Relaxed structures from a DFT study of these cases:
- bulk wurtzite Al0.67Sc0.33N; ordered alloy with zigzag chains of the rarer cation, stress-free
- bulk rock-salt NbN; stress-free
- a shorted capacitor of wurtzite Al0.67Sc0.33N (0001) between N-ended NbN(111) electrodes; 8 cation planes thick, ordered alloy with zigzag chains of the rarer cation, rock-salt NbN strained to fit the film, abrupt single-domain model

They can include metastable forms, forms that only their symmetry keeps from distorting, and reference structures, such as a clean host or a free molecule. Many lattices were held, and may come from another functional. Learned potentials proposed many of the starting structures, and made any amorphous part.

A periodic stack of film and electrode (16 Al, 36 N, 9 Nb and 8 Sc atoms), relaxed in r2SCAN+rVV10 with its third lattice vector free:
69
Lattice="5.6364 0 0 -2.8182 4.9051 0 -0.7071 1.5446 29.1065" pbc="T T T"
Al 2.775 1.615 0.023
Al -0.043 3.231 0.024
N 2.93 1.816 1.866
N 0.112 3.032 1.867
N 2.621 4.876 2.018
Sc -0.886 4.876 2.279
Al 4.681 1.642 2.495
Al 1.863 3.205 2.496
N 4.611 1.748 4.365
N 1.793 3.098 4.365
N -0.796 4.876 4.515
Al 2.826 1.642 4.949
Al 0.008 3.204 4.948
Sc 2.767 4.876 4.866
N 2.905 1.749 6.833
N 0.087 3.097 6.833
N 2.677 4.876 7.027
Sc -0.872 4.876 7.348
Al 4.686 1.651 7.43
Al 1.867 3.195 7.43
N 4.612 1.751 9.312
N 1.794 3.098 9.313
N -0.795 4.877 9.511
Sc 2.754 4.877 9.834
Al 2.833 1.654 9.91
Al 0.015 3.195 9.909
N 2.913 1.754 11.787
N 0.094 3.095 11.786
N 2.681 4.878 12.017
Sc -0.854 4.877 12.311
Al 4.684 1.666 12.398
Al 1.866 3.185 12.396
N 4.601 1.777 14.275
N 1.783 3.076 14.272
N -0.773 4.878 14.489
Sc 2.747 4.878 14.718
Al 2.836 1.662 14.898
Al 0.021 3.192 14.899
N 2.906 1.771 16.79
N 0.093 3.087 16.794
N 2.646 4.881 16.83
Sc -0.92 4.879 17.225
Al 4.694 1.623 17.342
Al 1.881 3.239 17.361
N 4.697 1.628 19.257
N 1.895 3.258 19.282
N -0.963 4.891 19.342
Nb -2.782 5.094 20.14
Nb 2.723 1.755 20.378
Nb 0.066 3.295 20.423
N 0.877 1.528 21.5
N 3.813 3.213 21.528
N 0.967 4.928 21.505
Nb 1.878 3.179 22.639
Nb 4.482 1.525 22.884
Nb -0.785 4.551 22.871
N 2.871 4.892 23.796
N 2.775 1.517 23.908
N 0.021 3.1 23.963
Nb 0.974 1.534 24.896
N 1.963 3.087 26.153
N -0.874 4.871 26.155
N 4.897 1.512 26.43
Nb 3.862 3.188 26.456
Nb 1.037 4.757 26.451
N 3.838 3.33 28.424
N 1.017 4.602 28.419
N -1.546 6.42 29.044
Sc 2.094 6.418 28.954
